Relaxed structures from a DFT study of O2 on Se's site in free-standing monolayer 1T-SnSe2

They can include metastable forms and reference structures, such as a clean host or a free molecule. Learned potentials proposed many of the starting structures, and made any amorphous part.

A slab (O2Se71Sn36, charge -1, net moment 3 μB), relaxed in r2SCAN+rVV10:
109
Lattice="22.8928 0 0 -11.4464 19.8258 0 0 0 19" pbc="T T F"
Se 20.885 1.047 7.747
Se 17.075 1.076 7.885
Se 15.222 4.408 7.945
Se 19.037 4.439 7.863
Se 9.519 14.287 7.944
Se 7.559 17.558 7.885
Se 11.453 17.575 7.863
Se 5.745 1.101 8.007
Se 9.52 1.086 8.03
Se 13.309 1.089 7.993
Se 1.906 1.16 7.96
Se 0.048 4.378 7.96
Se 3.863 4.435 7.965
Se 7.646 4.408 7.991
Se 11.449 4.411 7.989
Se -1.905 7.712 8.015
Se 1.916 7.733 8.005
Se 5.73 7.726 7.99
Se 9.555 7.722 7.983
Se 13.352 7.715 7.985
Se 17.188 7.731 8.007
Se 3.791 11.01 8.028
Se 7.635 11.018 7.987
Se 11.448 11.014 7.984
Se 15.286 11.031 8.04
Se 5.688 14.29 7.992
Se 13.379 14.329 8.007
Se -7.63 17.628 8.016
Se 3.762 17.595 7.988
Se -3.828 11.015 8.076
Se -0.008 11.021 8.069
Se -5.731 14.312 8.077
Se -1.922 14.313 8.098
Se 1.867 14.294 8.059
Se -3.816 17.617 8.071
Se -0.045 17.605 8.06
Sn 20.94 3.247 9.314
Sn 11.372 19.819 9.314
Sn 7.576 19.797 9.4
Sn 1.981 3.35 9.535
Sn 17.152 3.283 9.465
Sn 15.264 6.605 9.548
Sn 11.443 13.225 9.547
Sn 5.688 16.505 9.542
Sn 9.509 16.521 9.464
Sn 3.782 19.808 9.543
Sn 3.793 0.031 9.573
Sn 7.615 0.001 9.628
Sn 5.751 3.314 9.568
Sn 9.55 3.307 9.595
Sn 13.348 3.299 9.564
Sn 0.013 6.578 9.573
Sn 3.835 6.632 9.567
Sn 7.651 6.623 9.565
Sn 11.456 6.616 9.566
Sn 19.096 6.57 9.554
Sn -1.909 9.898 9.647
Sn 1.898 9.903 9.626
Sn 5.729 9.926 9.592
Sn 9.547 9.921 9.565
Sn 13.354 9.916 9.583
Sn 17.169 9.9 9.637
Sn 3.793 13.209 9.627
Sn 7.621 13.218 9.562
Sn 15.248 13.227 9.638
Sn -5.739 16.532 9.648
Sn 1.879 16.508 9.63
Sn 13.328 16.561 9.555
Sn -0.021 19.815 9.629
Sn -3.825 13.215 9.689
Sn -0.019 13.209 9.669
Sn -1.927 16.514 9.67
O -0.48 1.928 10.282
O 0.618 2.562 10.913
Se 19.103 2.172 10.981
Se 9.523 18.766 10.981
Se 3.854 2.243 11.144
Se 15.28 2.195 11.107
Se -1.876 5.325 11.065
Se 1.959 5.525 11.143
Se 5.744 5.522 11.146
Se 13.36 5.501 11.138
Se 17.184 5.46 11.104
Se 9.533 12.128 11.137
Se 7.631 15.444 11.106
Se 11.41 15.46 11.104
Se 5.725 18.728 11.082
Se -9.683 18.847 11.066
Se 7.633 2.221 11.179
Se 11.465 2.215 11.176
Se 9.559 5.525 11.153
Se -3.815 8.734 11.194
Se 0.005 8.762 11.199
Se 3.83 8.809 11.177
Se 7.654 8.825 11.152
Se 11.438 8.81 11.151
Se 15.258 8.788 11.174
Se -5.757 12.099 11.231
Se 1.899 12.09 11.221
Se 5.74 12.13 11.174
Se 13.329 12.128 11.174
Se -0.018 15.412 11.241
Se 3.829 15.427 11.183
Se -7.701 15.463 11.195
Se -1.937 18.733 11.222
Se 1.919 18.736 11.184
Se -5.767 18.757 11.201
Se -1.909 12.093 11.252
Se -3.838 15.434 11.253

A slab (O2Se71Sn36, charge -1, net moment 1 μB), relaxed in r2SCAN+rVV10:
109
Lattice="22.8928 0 0 -11.4464 19.8258 0 0 0 19" pbc="T T F"
Se 20.937 1.176 7.511
Se 1.991 1.094 7.616
Se 0.025 4.546 7.573
Se 19.056 4.468 7.72
Se 17.121 1.118 7.803
Se 3.821 4.42 7.772
Se -1.926 7.8 7.793
Se 1.94 7.779 7.804
Se 5.726 1.065 7.915
Se 7.642 4.384 7.913
Se 11.432 4.383 7.941
Se 15.252 4.413 7.864
Se 5.73 7.714 7.885
Se 9.539 7.682 7.927
Se 13.344 7.707 7.91
Se 17.153 7.746 7.854
Se 11.449 10.995 7.95
Se 15.244 11.046 7.941
Se -3.82 11.074 7.926
Se -0.005 11.083 7.917
Se 3.84 11.06 7.937
Se 9.538 1.085 7.992
Se 13.366 1.067 7.979
Se 7.622 11.004 7.956
Se -5.743 14.347 7.993
Se 5.747 14.333 8.013
Se 9.535 14.299 8.018
Se 13.332 14.325 7.989
Se -1.909 14.35 7.994
Se 1.922 14.355 8.005
Se -7.669 17.594 7.964
Se -3.84 17.632 8.007
Se 0.023 17.634 8.025
Se 3.851 17.613 8.018
Se 7.74 17.587 8.041
Se 11.336 17.593 8
Sn -0.017 0.261 9.124
Sn -1.768 3.316 9.14
Sn 19.134 0.129 9.238
Sn 1.769 3.279 9.185
Sn 0.003 6.662 9.294
Sn 3.749 0.015 9.443
Sn 5.657 3.304 9.434
Sn 17.227 3.343 9.359
Sn -3.794 6.609 9.352
Sn 3.783 6.575 9.387
Sn 15.28 6.606 9.447
Sn 15.322 0.011 9.544
Sn 9.521 3.295 9.531
Sn 13.377 3.3 9.505
Sn 7.612 6.584 9.483
Sn 11.449 6.585 9.502
Sn -5.723 9.922 9.483
Sn -1.909 9.944 9.458
Sn 1.91 9.937 9.466
Sn 5.703 9.878 9.502
Sn 9.534 9.874 9.526
Sn 13.367 9.887 9.506
Sn 7.601 0.011 9.563
Sn 11.458 0.009 9.588
Sn -3.827 13.244 9.555
Sn 0.002 13.244 9.556
Sn 3.83 13.233 9.568
Sn 7.619 13.158 9.578
Sn 11.463 13.156 9.561
Sn 15.238 13.234 9.553
Sn -5.757 16.542 9.576
Sn -1.914 16.542 9.597
Sn 1.93 16.541 9.603
Sn 5.773 16.537 9.621
Sn 13.277 16.565 9.561
Sn 9.56 16.399 9.665
O -0.009 2.282 9.881
O 9.647 19.642 10.282
Se 19.258 2.268 10.824
Se -1.825 5.432 10.837
Se 3.595 2.252 10.917
Se 1.803 5.404 10.859
Se 15.381 2.249 11.039
Se 5.657 5.498 11.017
Se 17.231 5.5 10.971
Se 3.775 8.734 11.028
Se -3.777 8.765 11.007
Se -0.013 8.785 10.987
Se 5.93 18.847 11.048
Se -9.786 18.968 10.953
Se 7.559 2.226 11.089
Se 11.448 2.226 11.123
Se 9.523 5.499 11.083
Se 13.388 5.512 11.063
Se 7.597 8.765 11.081
Se 11.466 8.772 11.087
Se 15.28 8.775 11.06
Se 5.7 12.038 11.127
Se 13.372 12.046 11.121
Se -5.734 12.119 11.11
Se -1.91 12.106 11.1
Se 1.908 12.113 11.109
Se 9.544 12.054 11.133
Se -7.673 15.47 11.139
Se -5.817 18.768 11.108
Se 7.611 15.3 11.198
Se 11.499 15.291 11.186
Se -3.85 15.435 11.155
Se 0.014 15.427 11.163
Se 3.83 15.437 11.175
Se -1.928 18.76 11.162
Se 1.967 18.754 11.157
Se 9.671 18.298 11.489

A slab (O2Se71Sn36, charge -2), relaxed in r2SCAN+rVV10:
109
Lattice="22.8928 0 0 -11.4464 19.8258 0 0 0 19" pbc="T T F"
Se -0.028 5.093 7.506
Se 1.932 0.966 8.115
Se 20.969 0.961 8.12
Se 3.645 4.334 8.14
Se 19.24 4.321 8.131
Se -1.966 7.922 8.101
Se 1.993 7.911 8.112
Se 5.711 1.049 8.235
Se 17.188 1.055 8.228
Se 7.608 4.383 8.225
Se 15.319 4.379 8.207
Se 5.717 7.708 8.212
Se 17.185 7.691 8.182
Se 11.437 17.562 8.245
Se 9.529 1.091 8.283
Se 13.371 1.069 8.277
Se 11.428 4.388 8.261
Se 9.543 7.677 8.26
Se 13.355 7.691 8.251
Se 7.615 11.004 8.298
Se 11.461 10.984 8.286
Se 15.257 11.001 8.276
Se -3.827 11.097 8.266
Se 0.003 11.11 8.27
Se 3.859 11.093 8.286
Se -5.729 14.328 8.308
Se -1.909 14.339 8.323
Se 5.748 14.309 8.321
Se 9.536 14.282 8.302
Se 13.36 14.27 8.291
Se 1.92 14.356 8.334
Se -7.618 17.57 8.268
Se -3.833 17.623 8.308
Se 0.023 17.629 8.322
Se 3.815 17.622 8.314
Se 7.647 17.562 8.269
O 0.003 3.617 8.539
Sn 0.007 6.774 9.537
Sn 0.006 0.039 9.741
Sn -1.731 3.077 9.735
Sn 1.739 3.081 9.73
Sn 5.618 3.295 9.746
Sn 17.283 3.295 9.728
Sn -3.741 6.563 9.653
Sn 3.751 6.563 9.675
Sn 9.51 3.295 9.835
Sn 13.389 3.295 9.828
Sn 7.599 6.582 9.804
Sn 11.451 6.581 9.833
Sn 15.304 6.578 9.782
Sn -5.698 9.887 9.822
Sn 5.707 9.888 9.85
Sn 13.367 9.878 9.845
Sn -1.921 9.982 9.81
Sn 1.933 9.985 9.824
Sn 13.336 16.501 9.849
Sn -7.642 19.777 9.804
Sn 7.645 19.773 9.802
Sn 7.616 0.006 9.864
Sn 11.45 0.014 9.883
Sn 15.286 0.007 9.861
Sn 9.535 9.879 9.86
Sn -3.826 13.243 9.894
Sn 3.837 13.243 9.911
Sn 7.64 13.197 9.895
Sn 11.451 13.182 9.872
Sn 15.264 13.196 9.875
Sn 0.006 13.26 9.896
Sn -5.731 16.515 9.884
Sn -1.909 16.546 9.905
Sn 1.92 16.546 9.91
Sn 5.74 16.514 9.894
Sn 9.564 16.504 9.852
O 0.003 2.055 10.527
Se -1.729 5.403 11.097
Se 1.728 5.396 11.106
Se 19.222 2.174 11.344
Se 5.613 5.495 11.323
Se 17.29 5.484 11.3
Se -3.756 8.727 11.34
Se -0.006 8.772 11.315
Se 3.651 2.172 11.351
Se 7.556 2.225 11.389
Se 11.432 2.228 11.428
Se 15.385 2.229 11.377
Se 9.513 5.49 11.401
Se 13.395 5.509 11.395
Se 3.783 8.729 11.362
Se 7.59 8.765 11.418
Se 11.47 8.769 11.427
Se 15.288 8.764 11.393
Se -5.721 12.093 11.448
Se 13.366 12.074 11.444
Se 11.441 15.402 11.446
Se -5.752 18.732 11.435
Se -9.598 18.792 11.38
Se 5.754 18.753 11.442
Se 9.606 18.78 11.378
Se -1.904 12.116 11.455
Se 1.904 12.136 11.47
Se 5.736 12.081 11.469
Se 9.541 12.092 11.46
Se -7.64 15.419 11.453
Se -3.841 15.434 11.481
Se 0.019 15.444 11.49
Se 3.818 15.441 11.494
Se 7.68 15.424 11.463
Se -1.926 18.772 11.469
Se 1.935 18.755 11.466

A slab (O2Se71Sn36, charge -2), relaxed in r2SCAN+rVV10:
109
Lattice="22.8928 0 0 -11.4464 19.8258 0 0 0 19" pbc="T T F"
Se -0.016 5.088 7.505
Se 1.943 0.973 8.13
Se 20.952 0.972 8.149
Se 3.658 4.3 8.114
Se 19.243 4.295 8.132
Se -1.953 7.918 8.096
Se 1.963 7.918 8.096
Se 5.688 1.06 8.209
Se 17.22 1.058 8.241
Se 7.597 4.387 8.18
Se 11.456 4.355 8.221
Se 15.31 4.384 8.196
Se 5.742 7.719 8.17
Se 9.517 7.708 8.218
Se 13.389 7.705 8.221
Se 17.161 7.715 8.173
Se 9.566 1.09 8.253
Se 13.349 1.09 8.266
Se 7.63 10.986 8.273
Se 11.45 10.999 8.273
Se 15.272 10.984 8.265
Se -3.83 11.099 8.26
Se 0.008 11.087 8.257
Se 3.843 11.101 8.269
Se -5.708 14.334 8.309
Se 5.719 14.338 8.33
Se 9.562 14.298 8.309
Se 13.336 14.296 8.298
Se -1.934 14.36 8.317
Se 1.952 14.361 8.329
Se 11.448 17.547 8.265
Se -7.628 17.57 8.271
Se -3.82 17.592 8.297
Se 0.012 17.627 8.317
Se 3.839 17.593 8.323
Se 7.636 17.573 8.299
O 0 3.599 8.523
Sn 0.006 6.763 9.536
Sn -3.748 6.564 9.649
Sn 3.761 6.562 9.642
Sn -1.727 3.084 9.747
Sn 1.74 3.085 9.731
Sn 5.624 3.297 9.705
Sn 17.282 3.298 9.731
Sn 0.007 0.041 9.762
Sn 7.622 0.008 9.841
Sn 9.514 3.299 9.792
Sn 13.392 3.299 9.803
Sn 7.603 6.583 9.756
Sn 11.452 6.583 9.791
Sn 15.302 6.584 9.765
Sn -5.696 9.888 9.814
Sn 5.708 9.887 9.82
Sn 9.537 9.879 9.83
Sn 13.367 9.879 9.828
Sn -1.919 9.978 9.802
Sn 1.931 9.976 9.806
Sn -7.632 19.778 9.797
Sn 7.645 19.778 9.832
Sn 11.453 0.013 9.864
Sn 15.284 0.008 9.869
Sn -3.824 13.236 9.891
Sn 3.836 13.235 9.907
Sn 7.641 13.193 9.894
Sn 11.452 13.182 9.873
Sn 15.264 13.194 9.878
Sn 0.006 13.255 9.89
Sn -5.728 16.513 9.884
Sn -1.908 16.542 9.895
Sn 1.922 16.542 9.91
Sn 5.741 16.512 9.915
Sn 9.566 16.502 9.876
Sn 13.34 16.502 9.861
O 0.012 2.066 10.542
Se -1.711 5.39 11.105
Se 1.726 5.385 11.097
Se 3.679 2.17 11.332
Se 5.655 5.476 11.283
Se 17.251 5.485 11.297
Se 3.779 8.749 11.34
Se -3.767 8.754 11.338
Se 0.006 8.763 11.305
Se 11.45 2.227 11.394
Se 19.235 2.175 11.359
Se 7.543 2.259 11.353
Se 15.359 2.263 11.375
Se 9.482 5.484 11.358
Se 13.42 5.487 11.366
Se 7.61 8.756 11.378
Se 11.452 8.791 11.399
Se 15.295 8.762 11.378
Se -5.694 12.068 11.445
Se 9.57 12.057 11.448
Se 13.34 12.06 11.441
Se -5.766 18.729 11.428
Se -9.567 18.778 11.386
Se 9.592 18.778 11.403
Se -1.925 12.104 11.452
Se 1.934 12.101 11.459
Se 5.706 12.063 11.458
Se -7.645 15.447 11.46
Se -3.822 15.428 11.474
Se 3.831 15.424 11.495
Se 7.663 15.445 11.482
Se 11.458 15.392 11.457
Se 0.002 15.47 11.486
Se -1.892 18.748 11.45
Se 1.898 18.749 11.464
Se 5.78 18.728 11.46

A slab (O2Se71Sn36, charge -2), relaxed in r2SCAN+rVV10:
109
Lattice="22.8928 0 0 -11.4464 19.8258 0 0 0 19" pbc="T T F"
Se 1.981 1.089 7.746
Se -0.007 4.447 7.72
Se 3.84 4.428 7.814
Se 20.989 0.995 7.935
Se 5.79 1.118 7.859
Se 9.535 1.124 7.907
Se 13.365 1.121 7.916
Se 17.135 1.106 7.909
Se 7.659 4.399 7.896
Se 11.466 4.416 7.94
Se 19.109 4.371 7.916
Se -1.942 7.728 7.899
Se 1.941 7.735 7.861
Se 5.726 7.737 7.898
Se 9.585 7.735 7.938
Se -0.015 11.009 7.927
Se 3.823 10.99 7.922
Se 7.642 11.022 7.949
Se -1.904 14.315 7.939
Se 1.878 14.316 7.927
Se 5.732 14.298 7.939
Se -7.631 17.578 7.925
Se -3.823 17.609 7.921
Se -0.013 17.594 7.916
Se 3.78 17.604 7.913
Se 7.584 17.56 7.922
Se 15.295 4.377 7.95
Se 13.353 7.729 7.962
Se 17.202 7.706 7.954
Se -3.822 10.985 7.956
Se 11.466 11.013 7.979
Se 15.264 11.023 7.986
Se -5.753 14.322 7.967
Se 9.535 14.333 7.97
Se 13.363 14.365 8.002
Se 11.407 17.732 8.097
Sn 1.836 3.297 9.29
Sn 3.875 0.011 9.425
Sn -1.734 3.225 9.404
Sn 5.706 3.319 9.433
Sn 0.011 6.605 9.405
Sn 3.815 6.588 9.432
Sn 7.648 0.005 9.479
Sn 11.435 -0.001 9.495
Sn 0.157 0.276 9.488
Sn 9.542 3.314 9.496
Sn 13.375 3.309 9.517
Sn 17.235 3.291 9.517
Sn -3.781 6.55 9.495
Sn 7.64 6.612 9.487
Sn 11.461 6.612 9.526
Sn 15.286 6.595 9.532
Sn -5.712 9.893 9.547
Sn -1.907 9.898 9.513
Sn 1.905 9.9 9.487
Sn 5.721 9.901 9.504
Sn 9.548 9.918 9.534
Sn -3.82 13.209 9.539
Sn -0.011 13.204 9.511
Sn 3.797 13.199 9.512
Sn 7.62 13.209 9.533
Sn -5.724 16.528 9.52
Sn -1.918 16.517 9.506
Sn 1.883 16.512 9.499
Sn 5.682 16.503 9.499
Sn 9.528 16.5 9.527
Sn 3.771 19.817 9.49
Sn 7.539 19.794 9.469
Sn 13.368 9.911 9.554
Sn -7.633 13.23 9.565
Sn 11.463 13.229 9.576
Sn -9.55 16.581 9.586
O 0.126 2.321 10.108
Se 3.716 2.249 10.949
Se 7.602 2.217 11.042
Se 19.216 2.188 11.038
Se -1.817 5.388 11.013
Se 1.888 5.41 10.955
Se 5.687 5.495 11.035
Se 11.445 2.222 11.08
Se 15.302 2.189 11.077
Se 9.555 5.495 11.085
Se 13.35 5.493 11.109
Se 17.233 5.467 11.103
Se -3.777 8.751 11.093
Se 0.005 8.788 11.054
Se 3.804 8.764 11.051
Se 7.622 8.824 11.089
Se 11.452 8.81 11.117
Se 15.275 8.814 11.127
Se -5.734 12.097 11.132
Se -1.886 12.083 11.103
Se 1.878 12.083 11.087
Se 5.724 12.086 11.097
Se 9.509 12.12 11.124
Se 13.382 12.1 11.149
Se -3.822 15.449 11.103
Se -0.011 15.412 11.083
Se 3.783 15.424 11.084
Se 7.584 15.427 11.112
Se -7.627 15.46 11.13
Se -5.689 18.749 11.059
Se -1.928 18.721 11.077
Se 1.888 18.708 11.078
Se 5.616 18.703 11.076
Se -9.462 18.862 11.067
Se 11.436 15.464 11.155
O 10.45 19.782 11.155
Se 9.172 18.582 11.28

A slab (O2Se71Sn36, charge +2), relaxed in HSE06:
109
Lattice="22.9362 0 0 -11.4681 19.8634 0 0 0 19" pbc="T T F"
Se 20.898 1.171 7.505
Se 1.932 1.056 7.592
Se 0.017 4.573 7.572
Se 5.871 1.167 7.709
Se 19.08 4.496 7.709
Se 17.122 1.116 7.79
Se 3.835 4.4 7.794
Se 15.27 4.433 7.85
Se -1.924 7.821 7.824
Se 9.595 1.095 7.932
Se 13.385 1.092 7.946
Se 7.681 4.438 7.863
Se 11.478 4.41 7.908
Se 5.735 7.724 7.929
Se 9.555 7.715 7.93
Se 13.375 7.724 7.903
Se 1.946 7.793 7.858
Se 17.188 7.778 7.865
Se 11.465 10.987 7.938
Se 15.293 11.061 7.946
Se 7.638 11.018 7.993
Se -3.831 11.102 7.958
Se 0.018 11.094 7.967
Se 3.846 11.076 8
Se 9.559 14.278 7.989
Se 13.367 14.319 7.955
Se -5.762 14.392 8.011
Se -1.906 14.376 8.017
Se 1.944 14.373 8.042
Se -3.832 17.648 7.973
Se 11.405 17.638 8.044
Se -7.778 17.661 8.004
Se 0.026 17.657 8.018
Se 3.879 17.651 8.03
Se 5.774 14.372 8.064
Se 7.778 17.64 8.076
Sn 4.002 0.133 9.108
Sn -0.115 0.346 9.054
Sn -1.822 3.371 9.099
Sn 1.743 3.296 9.165
Sn 19.075 0.136 9.254
Sn 5.743 3.359 9.336
Sn 17.233 3.368 9.336
Sn -0.003 6.679 9.318
Sn -3.81 6.641 9.356
Sn 3.789 6.594 9.422
Sn 15.309 6.626 9.435
Sn 11.503 0.01 9.545
Sn 15.311 0.025 9.513
Sn 9.57 3.318 9.465
Sn 13.4 3.319 9.469
Sn 7.638 6.609 9.482
Sn 11.477 6.605 9.481
Sn -5.723 9.935 9.491
Sn 5.717 9.898 9.546
Sn 9.548 9.876 9.526
Sn 13.402 9.889 9.494
Sn -1.907 9.964 9.487
Sn 1.917 9.953 9.518
Sn 11.476 13.112 9.523
Sn 15.294 13.221 9.547
Sn 13.288 16.43 9.518
Sn -3.761 19.86 9.477
Sn 7.635 13.177 9.595
Sn -3.815 13.262 9.571
Sn 0.014 13.26 9.585
Sn 3.836 13.253 9.612
Sn 9.611 16.363 9.584
Sn -5.728 16.569 9.577
Sn -1.891 16.561 9.579
Sn 1.939 16.566 9.606
Sn 5.77 16.572 9.634
O -0.068 2.312 9.808
O 9.641 19.692 10.322
Se 3.486 2.023 10.81
Se 19.273 2.273 10.784
Se -1.839 5.427 10.822
Se 1.816 5.377 10.862
Se 17.256 5.512 10.95
Se 7.541 2.215 10.975
Se 15.383 2.249 10.999
Se 5.663 5.439 10.997
Se 9.541 5.494 11.042
Se 13.41 5.513 11.027
Se -3.797 8.79 11.012
Se -0.002 8.787 11.01
Se 15.316 8.798 11.045
Se -5.823 18.866 10.96
Se 5.913 18.864 11.045
Se 11.469 2.23 11.062
Se 3.788 8.75 11.062
Se 7.628 8.769 11.091
Se 11.481 8.794 11.066
Se -5.74 12.148 11.107
Se -1.91 12.134 11.115
Se 1.917 12.128 11.14
Se 9.569 12.075 11.118
Se 13.397 12.083 11.088
Se -7.715 15.539 11.112
Se -3.837 15.48 11.141
Se -1.916 18.791 11.107
Se 1.967 18.8 11.126
Se 5.736 12.097 11.157
Se 11.519 15.281 11.156
Se 7.695 15.429 11.185
Se 0.009 15.467 11.157
Se 3.859 15.475 11.184
Se -10.531 18.993 11.306
Se 10.142 18.455 11.495

A slab (O2Se71Sn36, charge +1, net moment 1 μB), relaxed in HSE06:
109
Lattice="22.9362 0 0 -11.4681 19.8634 0 0 0 19" pbc="T T F"
Se 20.931 1.172 7.533
Se 1.996 1.082 7.609
Se 0.013 4.573 7.58
Se 19.087 4.48 7.746
Se 17.141 1.111 7.848
Se 3.841 4.425 7.806
Se -1.929 7.822 7.836
Se 5.797 1.113 7.87
Se 7.653 4.409 7.939
Se 15.27 4.422 7.899
Se 5.74 7.73 7.944
Se 13.371 7.72 7.944
Se 1.943 7.806 7.861
Se 17.184 7.772 7.894
Se 9.57 1.088 8.017
Se 13.385 1.084 8.015
Se 11.465 4.397 7.97
Se 9.552 7.709 7.969
Se 7.638 11.023 8.015
Se 11.464 11 7.979
Se -3.835 11.102 7.98
Se 0.01 11.105 7.983
Se 3.841 11.084 8.013
Se 15.285 11.066 7.981
Se 9.55 14.29 8.028
Se -5.759 14.389 8.044
Se 13.362 14.355 8.021
Se -7.733 17.645 8.014
Se 11.372 17.61 7.978
Se -1.912 14.387 8.057
Se 1.934 14.384 8.077
Se 5.76 14.376 8.089
Se 7.761 17.638 8.107
Se -3.843 17.659 8.052
Se 0.015 17.664 8.082
Se 3.873 17.652 8.084
Sn -0.044 0.288 9.063
Sn -1.785 3.341 9.126
Sn 1.757 3.302 9.165
Sn 3.871 0.067 9.307
Sn 19.132 0.132 9.288
Sn -0.002 6.681 9.318
Sn 5.686 3.329 9.43
Sn 17.25 3.356 9.378
Sn -3.805 6.63 9.374
Sn 3.788 6.596 9.425
Sn 9.548 3.31 9.539
Sn 13.4 3.314 9.523
Sn 7.629 6.601 9.515
Sn 11.472 6.602 9.523
Sn 15.309 6.621 9.469
Sn -5.733 9.941 9.513
Sn 13.398 9.899 9.528
Sn -1.913 9.966 9.5
Sn 1.913 9.958 9.523
Sn 7.652 0.007 9.57
Sn 11.486 0.012 9.614
Sn 15.33 0.019 9.575
Sn 5.716 9.902 9.558
Sn 9.55 9.887 9.555
Sn 11.488 13.149 9.561
Sn 7.638 13.185 9.62
Sn -3.831 13.267 9.599
Sn 0.005 13.266 9.613
Sn 3.835 13.257 9.633
Sn 15.269 13.253 9.581
Sn 9.612 16.396 9.626
Sn -5.759 16.566 9.623
Sn -1.911 16.567 9.639
Sn 13.271 16.574 9.576
Sn 1.933 16.57 9.657
Sn 5.778 16.57 9.678
O -0.023 2.295 9.818
O 9.703 19.677 10.326
Se 19.31 2.266 10.823
Se -1.826 5.424 10.832
Se 3.559 2.162 10.868
Se 1.807 5.393 10.862
Se 15.397 2.252 11.049
Se 5.655 5.472 11.032
Se 17.266 5.508 10.98
Se -3.797 8.785 11.025
Se -0.006 8.791 11.014
Se -10.097 18.948 11.014
Se 7.547 2.227 11.069
Se 11.475 2.233 11.125
Se 9.538 5.504 11.091
Se 13.414 5.513 11.069
Se 3.778 8.753 11.066
Se 7.623 8.775 11.109
Se 11.479 8.792 11.098
Se 15.318 8.792 11.073
Se -5.748 12.142 11.128
Se -1.918 12.129 11.135
Se 9.569 12.073 11.143
Se 13.394 12.074 11.127
Se -7.721 15.528 11.144
Se -5.853 18.835 11.074
Se 5.934 18.865 11.086
Se 1.912 12.125 11.154
Se 5.726 12.085 11.171
Se 11.52 15.298 11.185
Se 7.675 15.39 11.209
Se -3.848 15.47 11.184
Se 0.003 15.462 11.2
Se 3.854 15.469 11.219
Se -1.931 18.789 11.176
Se 1.968 18.798 11.182
Se 10.026 18.357 11.467

A slab (O2Se71Sn36, charge +1, net moment 1 μB), relaxed in HSE06:
109
Lattice="22.9362 0 0 -11.4681 19.8634 0 0 0 19" pbc="T T F"
Se 20.887 1.168 7.507
Se 1.916 1.056 7.598
Se 0.017 4.574 7.575
Se 5.854 1.153 7.718
Se 19.06 4.502 7.698
Se 17.116 1.118 7.789
Se 3.805 4.402 7.806
Se 15.262 4.437 7.847
Se -1.928 7.82 7.815
Se 9.589 1.098 7.936
Se 13.376 1.084 7.949
Se 7.681 4.444 7.871
Se 11.458 4.412 7.914
Se 5.728 7.719 7.937
Se 9.541 7.706 7.937
Se 13.364 7.723 7.901
Se 1.942 7.781 7.859
Se 17.175 7.774 7.855
Se 11.459 10.991 7.937
Se -3.83 11.105 7.943
Se 15.273 11.062 7.934
Se 13.351 14.305 7.94
Se 7.618 11.018 7.995
Se 0.008 11.096 7.959
Se 3.846 11.077 8
Se 9.551 14.272 7.984
Se -5.763 14.389 7.991
Se -1.911 14.366 8.003
Se 1.94 14.374 8.035
Se -7.754 17.673 7.984
Se -3.848 17.656 7.964
Se 0.031 17.664 8.014
Se 3.863 17.654 8.027
Se 11.378 17.659 8.032
Se 5.764 14.356 8.058
Se 7.775 17.646 8.064
Sn 3.985 0.129 9.118
Sn -0.129 0.349 9.069
Sn -1.834 3.374 9.092
Sn 1.73 3.287 9.181
Sn 19.069 0.136 9.257
Sn 5.744 3.36 9.342
Sn 17.223 3.37 9.33
Sn -3.82 6.644 9.344
Sn -0.011 6.678 9.315
Sn 3.78 6.586 9.431
Sn 15.298 6.628 9.43
Sn 11.493 0.009 9.547
Sn 15.306 0.025 9.514
Sn 9.561 3.314 9.476
Sn 13.391 3.319 9.474
Sn 7.629 6.609 9.493
Sn 11.467 6.605 9.486
Sn -5.733 9.94 9.478
Sn 5.709 9.896 9.55
Sn 9.539 9.877 9.531
Sn 13.392 9.892 9.489
Sn -1.914 9.966 9.475
Sn 1.911 9.951 9.515
Sn 11.468 13.116 9.521
Sn 15.288 13.226 9.532
Sn 13.293 16.428 9.498
Sn -3.773 19.861 9.479
Sn 7.629 13.179 9.594
Sn -3.823 13.266 9.553
Sn 0.007 13.262 9.575
Sn 3.831 13.253 9.607
Sn 9.612 16.368 9.569
Sn -5.737 16.568 9.562
Sn -1.901 16.563 9.571
Sn 1.934 16.567 9.601
Sn 5.771 16.573 9.626
O -0.088 2.321 9.815
O 9.6 19.7 10.325
Se 3.421 1.983 10.835
Se 19.255 2.285 10.777
Se -1.853 5.438 10.814
Se 1.8 5.378 10.869
Se 17.245 5.517 10.941
Se 7.56 2.206 10.99
Se 15.387 2.25 10.999
Se 5.66 5.45 11.011
Se 9.533 5.494 11.05
Se 13.407 5.522 11.028
Se -3.798 8.788 11
Se -0.019 8.785 11.004
Se 15.302 8.797 11.037
Se -5.834 18.861 10.961
Se 5.91 18.878 11.047
Se 11.457 2.225 11.068
Se 3.785 8.746 11.066
Se 7.611 8.763 11.099
Se 11.485 8.792 11.068
Se -1.92 12.135 11.102
Se 1.91 12.136 11.133
Se 9.568 12.085 11.119
Se 13.39 12.085 11.08
Se -5.745 12.154 11.091
Se 11.502 15.284 11.147
Se -7.684 15.507 11.103
Se -3.854 15.473 11.129
Se -1.922 18.802 11.108
Se 1.959 18.798 11.126
Se 5.727 12.097 11.156
Se 7.704 15.428 11.18
Se 0.013 15.463 11.15
Se 3.849 15.472 11.177
Se -10.579 19.068 11.334
Se 10.101 18.457 11.493
